Tetragonal VPd7Ge2 from first principles

VPd7Ge2 was built from VPt7Ge2 (I4/mmm; itself a constructed crystal) by replacing Pt by Pd.

Method
Structure relaxed by PBEsol in the program VASP. Also run on that structure: MS-B86bl (VASP). Relaxed separately: the machine-learned potential MACE-MPA-0 and r2SCAN (VASP).

Computing times, on virtual CPUs of a shared Intel Xeon server
Method | k-points | One run
PBEsol (VASP) | 8×8×8 | not given
r2SCAN (VASP) | 8×8×8 | not given
MS-B86bl (VASP) | 8×8×8 | not given
MACE-MPA-0 | n/a | under 1 s on 1 CPU
PBEsol+DMFT (w2dynamics) | 10×10×10 | 18 min on 16 CPUs
One run is the wall time to compute the 10-atom cell from scratch, at fixed geometry with those k-points, plus any analysis of its bands, orbitals and charges, which differs between methods. DMFT's k-points and times are for primitive cells, which can have fewer atoms, and one run covers its bands and all the iterations of its loop.

MS-B86bl is a meta-GGA “made simple”, meant for molecules on metals. The density of states is a broadened average over interpolated bands, and can be 20% or more from the value at the Fermi level itself. The spins were started parallel, and another order may lie lower.

Structure
The crystal is tetragonal (I4/mmm). Its primitive cell in extended XYZ format, in Å:
10
Lattice="0 -3.9281 0 -3.9281 0 0 1.964 -1.964 -9.9217" pbc="T T T"
V 0 0 0
Ge -1.964 -1.964 -3.415
Ge 0 -3.928 -6.507
Pd -1.964 -1.964 0
Pd -1.964 -3.928 -4.961
Pd 0 -1.964 -4.961
Pd -1.964 -3.928 -8.034
Pd 0 -1.964 -1.888
Pd 0 -1.964 -8.034
Pd -1.964 -3.928 -1.888

Stability
At 0 K, MACE-MPA-0 finds no imaginary vibration in a supercell of 40 atoms.

Properties
Property | PBEsol | MACE-MPA-0 | r2SCAN | MS-B86bl
Formation energy (eV/atom) | −0.391 | −0.376 | −0.410 | n/a
Spin moment per atom (μB) | 0.13 | n/a | 0.18 | 0.15
Volume per atom (Å³) | 15.31 | 15.98 | 15.72 | n/a
Bulk modulus (GPa) | n/a | 139 | n/a | n/a
Density of states at E_F (states/eV per atom) | 0.58 | n/a | 0.45 | 0.39

It has no band gap in PBEsol, and the states at the Fermi level are mainly V d and Pd d. Dynamical mean-field theory (PBEsol+DMFT in w2dynamics; U = 5.1 eV and J = 0.7 eV on Pd d; U = 4.9 eV and J = 0.64 eV on V d) describes the paramagnet at 600 K. Such results depend on U and J. The paramagnet is a metal whose carriers scatter strongly off the large moments of V, so no mass enhancement is given. It has unscreened d moments of up to 2.1 μB.